Relaxed structures from a DFT study of interstitial H in amorphous In-Ga-Zn oxide (In:Ga:Zn = 4:2:3)

They can include metastable forms and reference structures, such as a clean host or a free molecule. Learned potentials proposed many of the starting structures, and made any amorphous part.

A periodic cell (Ga16HIn32O96Zn24, charge -1), relaxed in r2SCAN:
169
Lattice="12.9624 0 0 0 12.9624 0 0 0 12.9624" pbc="T T T"
Ga 0.85 9.064 0.028
In 1.155 5.632 0.289
O 2.397 10.055 0.285
Zn 4.664 4.237 0.466
Zn 1.541 11.819 0.634
Zn 2.667 1.653 0.651
O 9.563 12.288 0.654
Zn 4.991 11.778 0.777
O 12.634 11.988 0.756
O 9.766 5.031 0.935
Ga 9.62 1.113 0.983
In 6.324 1.714 0.991
O 7.472 7.669 1.049
O 12.946 4.068 1.167
O 3.114 12.716 1.175
O 4.048 7.378 1.292
O 12.556 9.114 1.311
Zn 5.897 6.702 1.414
In 7.476 9.688 1.367
In 11.023 10.709 1.377
O 11.27 1.687 1.468
O 6.295 3.676 1.489
In 9.581 7.2 1.595
O 1.082 1.772 1.753
Zn 3.491 9.215 1.766
O 5.235 10.126 1.863
Zn 11.291 4.799 1.959
O 5.56 0.141 2.195
O 8.222 1.276 2.216
O 1.284 6.354 2.174
O 9.54 9.418 2.167
O 3.787 4.318 2.39
In 12.635 0.266 2.537
O 11.423 6.736 2.639
Ga 0.378 3.175 2.948
In 3.207 6.341 2.935
In 0.173 7.947 3.004
Zn 7.305 12.673 3.016
H 8.829 6.479 3.091
Ga 6.192 4.167 3.244
O 2.249 8.774 3.199
O 7.514 10.798 3.221
O 11.16 11.905 3.174
In 3.402 12.694 3.189
O 5.934 5.996 3.254
O 11.793 4.049 3.703
Ga 3.397 3.171 3.794
O 1.314 12.138 3.808
Zn 8.624 1.959 4.015
O 7.769 3.71 4.046
O 12.889 1.684 4.119
O 1.707 3.827 4.105
Zn 9.057 9.796 4.053
In 5.689 10.204 4.074
O 3.226 1.4 4.345
Zn 11.175 5.89 4.362
O 12.609 9.472 4.413
Zn 1.756 10.241 4.394
O 3.855 11.121 4.429
O 5.107 3.283 4.535
Ga 6.636 7.119 4.533
O 5.177 8.255 4.549
O 7.378 0.543 4.829
O 8.074 8.248 4.789
O 2.932 6.298 4.97
O 12.894 6.676 5.055
In 11.743 11.307 5.069
Zn 11.538 2.611 5.167
In 1.296 0.631 5.479
In 5.75 1.621 5.606
O 9.69 2.305 5.575
In 1.237 5.186 5.608
O 9.696 10.854 5.618
O 9.919 5.657 5.764
In 8.236 4.319 5.919
In 3.567 8.037 5.925
O 6.364 10.968 5.934
Zn 8.03 11.944 5.961
O 6.957 6.117 6.116
O 12.339 0.013 6.161
O 1.836 9.258 6.201
In 12.873 8.36 6.287
Zn 4.168 11.415 6.399
O 12.549 3.767 6.534
In 8.894 7.4 6.542
O 4.843 0.318 6.895
O 2.344 12.157 6.856
O 1.948 1.932 6.992
O 6.97 2.713 6.979
O 12.351 10.319 7.026
O 10.86 7.938 7.101
Zn 10.99 4.679 7.215
O 4.316 9.595 7.173
O 4.334 6.762 7.514
Zn 6.369 9.865 7.544
In 8.997 1.889 7.613
O 1.853 4.78 7.556
O 8.364 9.282 7.616
In 10.349 9.964 7.641
O 9.222 3.99 7.733
Ga 0.899 3.192 7.801
O 8.011 12.893 7.839
Zn 3.198 0.772 7.914
Ga 6.271 6.44 7.911
In 1.265 10.754 7.924
Zn 11.834 12.906 8.014
O 0.256 7.694 8.336
O 8.198 6.565 8.449
Zn 6.013 12.803 8.428
O 10.766 1.483 8.505
O 5.756 4.788 8.694
In 3.565 5.188 8.685
O 6.168 8.157 8.69
Ga 6.432 3.079 8.778
O 10.53 11.631 8.778
Ga 11.47 7.32 8.899
O 11.029 5.513 8.973
In 4.128 8.565 9.029
O 5.761 11.04 9.107
O 0.251 12.184 9.246
O 5.607 1.547 9.318
Ga 8.873 12.097 9.287
O 0.354 2.608 9.421
Zn 8.984 5.008 9.394
O 2.246 9.668 9.483
In 8.222 8.456 9.587
O 8.055 2.706 9.678
O 10.371 8.674 9.667
O 3.159 0.347 9.79
O 3.331 3.511 9.84
O 3.119 6.863 10.014
Zn 11.422 2.21 10.084
In 1.142 7.799 10.235
In 1.218 0.871 10.328
O 8.27 10.674 10.303
Zn 11.984 5.143 10.662
O 12.134 7.126 10.781
O 9.052 0.11 10.857
In 4.658 1.03 11.11
In 6.207 10.303 11.061
Ga 8.083 1.643 11.159
Ga 2.25 3.848 11.216
O 4.369 9.081 11.162
In 3.013 10.787 11.183
O 0.8 4.975 11.279
O 8.556 5.209 11.253
O 7.15 8.376 11.295
In 12.337 11.675 11.3
O 12.186 0.872 11.37
O 12.925 9.53 11.395
O 11.167 3.572 11.524
Ga 11.076 8.66 11.489
O 1.482 12.104 11.642
O 4.719 11.867 11.813
O 6.601 1.046 12.02
O 1.627 2.256 11.998
O 10.632 10.567 12.004
Ga 8.95 11.505 12.01
Zn 7.51 6.677 12.089
In 3.917 7.038 12.066
O 1.701 7.538 12.334
Ga 9.542 4.143 12.368
O 3.064 4.951 12.553
O 5.655 5.916 12.555
O 9.98 7.82 12.624
O 8.938 2.364 12.657
O 7.28 11.011 12.788
O 4.365 2.203 12.907
In 12.584 2.345 12.897

A periodic cell (Ga16HIn32O96Zn24, charge -1), relaxed in HSE06:
169
Lattice="12.9624 0 0 0 12.9624 0 0 0 12.9624" pbc="T T T"
Ga 0.85 9.05 0.029
In 1.154 5.628 0.29
O 2.397 10.037 0.278
Zn 4.661 4.228 0.473
Zn 2.652 1.631 0.638
Zn 1.546 11.798 0.63
O 9.568 12.285 0.639
Zn 4.977 11.773 0.784
O 12.639 11.984 0.754
O 9.786 5.04 0.915
Ga 9.617 1.108 0.973
In 6.314 1.71 0.996
O 7.466 7.69 1.025
O 12.951 4.067 1.168
O 3.106 12.706 1.194
O 4.04 7.363 1.304
O 12.571 9.134 1.319
O 11.271 1.674 1.448
Zn 5.903 6.717 1.429
In 7.481 9.695 1.368
In 11.024 10.713 1.369
O 6.271 3.652 1.516
In 9.588 7.212 1.577
O 1.063 1.77 1.749
Zn 3.493 9.204 1.768
O 5.234 10.121 1.869
Zn 11.306 4.829 1.95
O 5.561 0.142 2.183
O 8.226 1.272 2.209
O 1.278 6.376 2.154
O 9.536 9.439 2.153
O 3.822 4.336 2.445
In 12.627 0.27 2.528
O 11.43 6.753 2.646
Ga 0.361 3.168 2.948
In 3.179 6.339 2.933
In 0.168 7.96 3.001
Zn 7.296 12.675 3.016
H 8.845 6.497 3.057
O 2.233 8.78 3.188
O 7.499 10.79 3.22
O 11.188 11.89 3.166
In 3.379 12.688 3.199
Ga 6.134 4.164 3.265
O 5.965 6.001 3.265
O 11.781 4.05 3.691
Ga 3.37 3.166 3.816
O 1.309 12.127 3.812
Zn 8.607 1.973 4.012
Zn 9.044 9.776 4.048
O 12.87 1.678 4.114
O 7.705 3.695 4.086
O 1.688 3.851 4.09
In 5.685 10.204 4.078
O 3.143 1.399 4.303
Zn 11.185 5.894 4.364
O 12.612 9.462 4.428
Zn 1.746 10.228 4.4
O 3.871 11.134 4.425
O 5.075 3.243 4.56
Ga 6.638 7.115 4.555
O 5.193 8.265 4.581
O 7.38 0.541 4.828
O 8.093 8.218 4.798
O 2.926 6.32 4.962
O 12.899 6.673 5.077
In 11.743 11.292 5.06
Zn 11.53 2.634 5.161
In 1.278 0.618 5.468
In 5.796 1.633 5.636
O 9.679 2.32 5.579
In 1.246 5.196 5.606
O 9.706 10.843 5.603
O 9.913 5.659 5.762
In 8.245 4.322 5.924
In 3.576 8.037 5.938
O 6.367 10.96 5.932
Zn 8.032 11.94 5.967
O 6.959 6.11 6.129
O 1.847 9.244 6.202
O 12.349 12.937 6.156
In 12.889 8.357 6.295
Zn 4.163 11.413 6.4
O 12.545 3.776 6.539
In 8.902 7.393 6.551
O 4.845 0.333 6.885
O 2.34 12.146 6.867
O 1.927 1.916 6.969
O 6.981 2.719 7.002
O 12.365 10.302 7.035
O 10.866 7.937 7.1
Zn 10.988 4.692 7.223
O 4.308 9.593 7.191
O 1.876 4.758 7.53
O 4.327 6.762 7.52
Zn 6.364 9.866 7.549
In 9.004 1.903 7.622
O 8.376 9.275 7.608
In 10.355 9.955 7.617
O 9.22 3.996 7.736
Ga 0.902 3.184 7.783
O 8.012 12.909 7.836
Zn 3.19 0.775 7.899
Ga 6.271 6.436 7.914
In 1.259 10.76 7.937
Zn 11.828 12.9 8.012
O 0.267 7.692 8.336
O 8.199 6.576 8.447
Zn 6.016 12.814 8.424
O 10.759 1.479 8.509
O 5.752 4.789 8.695
In 3.558 5.202 8.684
O 6.165 8.152 8.677
O 10.502 11.627 8.719
Ga 6.434 3.084 8.795
Ga 11.482 7.33 8.899
O 11.032 5.529 8.978
In 4.136 8.562 9.035
O 5.782 11.048 9.117
O 5.619 1.55 9.339
Ga 8.868 12.094 9.275
O 0.243 12.179 9.261
O 0.369 2.592 9.402
Zn 8.99 5.029 9.396
O 2.252 9.676 9.488
In 8.234 8.464 9.567
O 8.052 2.706 9.686
O 10.377 8.671 9.664
O 3.157 0.403 9.789
O 3.325 3.556 9.848
O 3.116 6.875 10.018
Zn 11.446 2.201 10.081
In 1.149 7.819 10.23
In 1.221 0.868 10.332
O 8.281 10.671 10.293
Zn 11.986 5.158 10.67
O 9.032 0.103 10.846
O 12.155 7.142 10.769
In 4.666 1.016 11.115
In 6.221 10.291 11.053
Ga 8.079 1.641 11.161
Ga 2.245 3.848 11.226
O 4.378 9.072 11.159
In 3.022 10.761 11.2
O 0.793 4.963 11.302
O 8.553 5.207 11.257
O 7.161 8.368 11.257
In 12.365 11.683 11.326
O 12.207 0.872 11.379
O 12.937 9.534 11.402
O 11.169 3.574 11.518
Ga 11.091 8.676 11.476
O 1.507 12.096 11.636
O 4.717 11.856 11.811
O 6.599 1.061 12.033
O 1.615 2.259 11.997
O 10.652 10.587 11.982
Ga 8.961 11.5 11.996
Zn 7.472 6.669 12.072
In 3.902 7.029 12.075
O 1.7 7.531 12.327
Ga 9.545 4.14 12.363
O 8.948 2.36 12.646
O 3.054 4.946 12.571
O 5.633 5.921 12.566
O 10.036 7.845 12.642
O 7.298 10.983 12.77
O 4.356 2.189 12.9
In 12.581 2.353 12.897

A periodic cell (Ga16HIn32O96Zn24, charge -1), relaxed in r2SCAN:
169
Lattice="12.9624 0 0 0 12.9624 0 0 0 12.9624" pbc="T T T"
Ga 0.832 8.99 0.037
In 1.167 5.617 0.355
O 2.359 10.005 0.352
Zn 4.58 4.257 0.523
O 9.597 12.296 0.607
Zn 2.672 1.646 0.692
Zn 1.603 11.805 0.684
Zn 5.083 11.803 0.742
O 12.683 11.941 0.787
Ga 9.648 1.107 1.012
In 6.358 1.743 1.009
O 9.655 5.047 0.958
In 9.704 7.233 1.239
O 4.066 7.438 1.235
O 7.596 7.556 1.162
O 12.428 8.996 1.222
O 3.153 12.72 1.215
O 12.899 4.13 1.302
In 7.491 9.626 1.3
Zn 5.894 6.712 1.385
In 11.029 10.746 1.375
O 11.29 1.725 1.469
O 6.186 3.683 1.573
O 1.081 1.801 1.792
Zn 3.579 9.282 1.758
O 5.349 10.118 1.81
Zn 11.101 4.621 2.046
O 9.594 9.322 1.961
O 5.646 0.107 2.123
O 1.226 6.631 2.112
O 8.258 1.283 2.245
O 3.612 4.54 2.333
In 12.692 0.254 2.552
O 11.051 6.64 2.727
Ga 0.345 3.16 3.025
In 3.137 6.591 2.956
In 12.777 7.834 2.989
Zn 7.35 12.648 3.028
O 11.148 11.977 3.127
O 5.957 6.081 3.23
O 7.653 10.744 3.156
In 3.505 12.808 3.226
Ga 6.219 4.261 3.299
O 2.786 8.838 3.468
Ga 3.412 3.419 3.781
O 11.695 3.957 3.752
O 1.475 12.183 3.828
Zn 9.224 9.515 3.877
O 7.835 3.855 4.017
In 5.795 10.248 3.996
Zn 8.509 2.019 4.062
O 12.861 1.646 4.16
O 1.659 3.85 4.152
O 3.567 1.607 4.254
O 12.764 9.385 4.27
Zn 1.582 10.2 4.314
Zn 11.143 5.731 4.495
O 4.247 11.428 4.526
O 5.059 3.665 4.648
Ga 6.658 7.099 4.572
O 8.291 7.921 4.569
O 7.023 0.754 4.713
O 5.38 8.379 4.718
O 2.926 6.34 4.989
O 12.818 6.64 5.016
In 10.474 12.231 5.081
Zn 11.482 2.509 5.283
O 9.966 10.216 5.444
In 1.06 0.466 5.58
In 5.41 1.768 5.565
In 1.234 5.251 5.639
O 9.579 2.353 5.653
O 9.838 5.556 5.825
In 3.567 8.177 5.797
H 7.771 10.261 5.825
O 6.965 10.812 5.877
Zn 8.008 12.547 5.945
In 8.116 4.28 5.998
O 12.054 0.153 6.208
O 6.935 6.145 6.178
In 12.873 8.442 6.2
O 1.868 9.345 6.214
Zn 3.932 11.449 6.439
In 8.925 7.358 6.535
O 12.481 3.748 6.568
O 4.745 0.308 6.907
O 1.861 1.888 6.929
O 2.192 12.178 6.948
O 6.811 2.748 6.977
O 10.909 7.816 7.056
O 4.425 9.712 7.129
O 12.39 10.232 7.192
Zn 10.912 4.604 7.282
O 1.853 4.732 7.53
O 4.307 6.877 7.497
In 10.382 9.895 7.51
O 8.353 9.202 7.591
Zn 6.387 9.922 7.639
In 8.934 1.917 7.732
Ga 0.86 3.168 7.783
O 9.117 3.997 7.821
O 7.817 0.06 7.919
Zn 3.119 0.823 7.944
Ga 6.253 6.511 7.951
In 1.178 10.741 8.028
Zn 11.734 12.922 8.102
O 0.346 7.588 8.241
O 8.175 6.586 8.501
O 10.294 11.679 8.47
Zn 5.87 12.909 8.48
O 10.728 1.551 8.594
In 3.542 5.241 8.639
O 5.71 4.861 8.728
Ga 6.345 3.126 8.788
Ga 11.54 7.286 8.803
O 6.156 8.207 8.783
O 10.996 5.501 9.012
In 4.105 8.585 8.967
O 5.806 11.115 9.132
Ga 8.729 12.048 9.225
O 5.44 1.646 9.341
O 0.136 12.206 9.341
O 0.355 2.614 9.435
Zn 8.958 5.047 9.437
O 2.273 9.681 9.494
In 8.294 8.447 9.623
O 10.449 8.699 9.556
O 7.948 2.669 9.701
O 3.116 0.342 9.807
O 3.251 3.569 9.8
O 3.115 6.873 9.998
Zn 11.425 2.254 10.152
In 1.172 7.822 10.164
O 8.277 10.607 10.283
In 1.191 0.882 10.368
Zn 11.934 5.189 10.705
O 12.211 7.146 10.694
O 8.993 0.064 10.804
In 6.204 10.268 11.048
In 4.605 1.043 11.155
Ga 8.04 1.597 11.164
Ga 2.208 3.852 11.206
O 4.365 9.08 11.156
In 3.01 10.765 11.226
O 8.461 5.136 11.276
Ga 11.16 8.719 11.342
O 7.196 8.364 11.358
O 0.008 9.558 11.39
In 12.368 11.719 11.411
O 12.192 0.924 11.455
O 0.656 4.803 11.463
O 11.106 3.609 11.589
O 1.514 12.11 11.692
O 4.714 11.856 11.808
O 6.56 1.026 12.039
O 1.658 2.245 12.03
Zn 7.384 6.59 11.986
In 3.883 7.046 12.046
O 10.648 10.568 11.967
Ga 8.963 11.495 11.975
O 1.681 7.5 12.289
O 9.999 7.718 12.276
Ga 9.465 4.105 12.389
O 3.034 4.974 12.516
O 5.615 5.908 12.555
O 8.882 2.33 12.681
O 7.304 10.992 12.756
O 4.361 2.226 12.949
In 12.616 2.448 12.927

A periodic cell (Ga16HIn32O96Zn24, charge -1), relaxed in HSE06:
169
Lattice="12.9624 0 0 0 12.9624 0 0 0 12.9624" pbc="T T T"
Ga 0.829 8.987 0.033
O 2.361 9.999 0.336
In 1.166 5.62 0.353
Zn 4.564 4.255 0.541
O 9.594 12.295 0.594
Zn 2.651 1.628 0.684
Zn 1.601 11.793 0.678
Zn 5.06 11.805 0.744
O 12.684 11.954 0.787
O 9.667 5.063 0.95
Ga 9.636 1.105 1.002
In 6.333 1.74 1.016
In 9.684 7.248 1.242
O 4.059 7.435 1.231
O 7.592 7.599 1.161
O 12.456 9.036 1.247
O 3.136 12.716 1.246
O 12.914 4.123 1.291
In 7.5 9.656 1.315
Zn 5.899 6.734 1.388
In 11.03 10.757 1.365
O 11.28 1.715 1.458
O 6.153 3.66 1.601
Zn 3.589 9.282 1.739
O 1.064 1.791 1.81
O 5.354 10.123 1.811
Zn 11.136 4.666 2.023
O 9.596 9.342 1.965
O 5.645 0.105 2.107
O 1.198 6.646 2.098
O 8.251 1.286 2.232
O 3.612 4.586 2.354
In 12.67 0.263 2.552
O 11.042 6.663 2.727
In 3.099 6.625 2.947
Ga 0.347 3.146 3.032
In 12.762 7.849 2.989
Zn 7.338 12.658 3.028
O 11.163 11.963 3.118
O 6.018 6.09 3.223
O 7.631 10.744 3.168
In 3.485 12.814 3.248
Ga 6.221 4.271 3.313
O 2.788 8.843 3.44
O 11.708 3.975 3.732
Ga 3.424 3.447 3.784
Zn 9.214 9.515 3.889
O 1.477 12.186 3.852
O 7.824 3.842 4.035
In 5.78 10.24 3.993
Zn 8.496 2.009 4.069
O 3.63 1.633 4.201
O 12.827 1.636 4.178
O 1.663 3.837 4.153
O 12.783 9.348 4.308
Zn 1.588 10.178 4.328
Zn 11.149 5.746 4.497
O 4.255 11.435 4.519
Ga 6.662 7.104 4.586
O 8.289 7.924 4.594
O 7 0.764 4.71
O 5.056 3.694 4.666
O 5.377 8.378 4.726
O 2.918 6.359 4.974
O 12.832 6.622 5.029
In 10.452 12.222 5.057
Zn 11.459 2.583 5.248
O 10.02 10.2 5.432
In 1.007 0.42 5.593
In 5.412 1.788 5.559
In 1.254 5.247 5.63
O 9.576 2.362 5.661
O 9.833 5.554 5.819
In 3.578 8.163 5.82
H 7.748 10.249 5.843
O 6.951 10.807 5.879
Zn 8.001 12.547 5.93
In 8.118 4.278 6.002
O 12.058 -0.001 6.218
O 6.935 6.14 6.18
In 12.906 8.408 6.227
O 1.886 9.318 6.217
Zn 3.929 11.449 6.433
In 8.932 7.35 6.54
O 12.472 3.76 6.575
O 4.733 0.333 6.897
O 1.811 1.847 6.909
O 6.806 2.757 6.976
O 2.187 12.155 6.959
O 10.912 7.798 7.059
O 4.413 9.711 7.148
Zn 10.906 4.626 7.292
O 12.421 10.119 7.314
O 1.898 4.682 7.486
O 4.296 6.872 7.505
In 10.392 9.886 7.482
O 8.365 9.194 7.572
Zn 6.379 9.924 7.643
In 8.943 1.925 7.736
Ga 0.856 3.156 7.763
O 9.111 3.997 7.818
O 7.827 0.078 7.909
Zn 3.1 0.817 7.927
Ga 6.252 6.504 7.946
In 1.185 10.754 8.065
Zn 11.71 12.901 8.114
O 0.366 7.504 8.242
O 10.267 11.657 8.443
O 8.17 6.59 8.492
Zn 5.878 12.929 8.46
O 10.72 1.539 8.603
In 3.538 5.244 8.64
O 5.704 4.86 8.722
Ga 6.349 3.127 8.784
Ga 11.548 7.288 8.804
O 6.15 8.203 8.759
O 10.988 5.51 9.025
In 4.11 8.577 8.974
O 5.84 11.133 9.135
Ga 8.717 12.042 9.212
O 5.459 1.649 9.358
O 0.367 2.608 9.421
Zn 8.962 5.061 9.432
O 0.136 12.213 9.357
O 2.277 9.671 9.508
In 8.304 8.456 9.591
O 10.444 8.685 9.556
O 7.947 2.671 9.697
O 3.107 0.406 9.808
O 3.248 3.605 9.818
O 3.123 6.878 10.002
Zn 11.449 2.25 10.149
In 1.178 7.808 10.156
O 8.284 10.6 10.271
In 1.189 0.889 10.379
Zn 11.937 5.207 10.714
O 12.222 7.167 10.684
O 8.959 0.058 10.791
In 6.22 10.256 11.035
O 4.381 9.076 11.15
In 4.611 1.042 11.153
Ga 8.034 1.602 11.161
Ga 2.2 3.861 11.216
In 3.019 10.739 11.246
O 8.47 5.134 11.276
O 7.208 8.346 11.308
Ga 11.166 8.734 11.331
O 0.01 9.565 11.398
In 12.389 11.721 11.42
O 12.206 0.921 11.461
O 0.672 4.845 11.452
O 11.12 3.615 11.594
O 1.534 12.103 11.683
O 4.709 11.852 11.802
Zn 7.352 6.574 11.947
O 10.662 10.588 11.949
O 6.554 1.059 12.049
O 1.628 2.265 12.041
Ga 8.971 11.494 11.958
In 3.873 7.038 12.051
O 1.682 7.503 12.285
O 10.06 7.731 12.31
Ga 9.476 4.109 12.39
O 3.024 4.979 12.531
O 5.602 5.918 12.562
O 8.903 2.332 12.661
O 7.321 10.961 12.734
O 4.34 2.215 12.941
In 12.599 2.441 12.935
